Relaxed surfaces of Mg2Rh3Sb2 (R3m)

Miller indices refer to the conventional cell with roughly a = 4.4 Å, c = 21.6 Å. A slab's termination, or an adsorbate's site, needn't be the most stable one. Unless it was free, the lattice is the bulk crystal's, which may come from another functional.

A (0001) slab (Mg2Rh3Sb2), relaxed in RPBE with the first 4 atoms held:
7
Lattice="4.4929 0 0 -2.2464 3.8909 0 0 0 19.9804" pbc="T T F"
Sb 0 0 5.998
Rh 2.246 1.297 7.013
Mg 0 2.594 7.635
Rh 0 0 8.747
Sb 2.246 1.297 9.731
Rh 0 2.594 10.389
Mg 0 0 11.557

A (0001) slab with H added as an adsorbate (HMg6Rh9Sb6), relaxed in RPBE with the first 12 atoms held:
22
Lattice="0 7.7818 0 -6.7393 3.8909 0 0 0 19.9804" pbc="T T F"
Sb 0 0 5.998
Sb -2.246 3.891 5.998
Sb -4.493 7.782 5.998
Rh -2.246 1.297 7.013
Rh -4.493 5.188 7.013
Rh 0 5.188 7.013
Mg -4.493 2.594 7.635
Mg 0 2.594 7.635
Mg -2.246 6.485 7.635
Rh 0 0 8.747
Rh -2.246 3.891 8.747
Rh -4.493 7.782 8.747
Sb -4.499 5.19 9.705
Sb -0.012 5.181 9.723
Sb -2.248 9.073 9.705
Rh -0.009 2.591 10.396
Rh -2.254 6.479 10.396
Rh -4.516 10.362 10.555
Mg -2.291 3.865 11.571
Mg -4.494 7.781 11.565
Mg -0.001 7.781 11.565
H -4.181 2.774 12.185
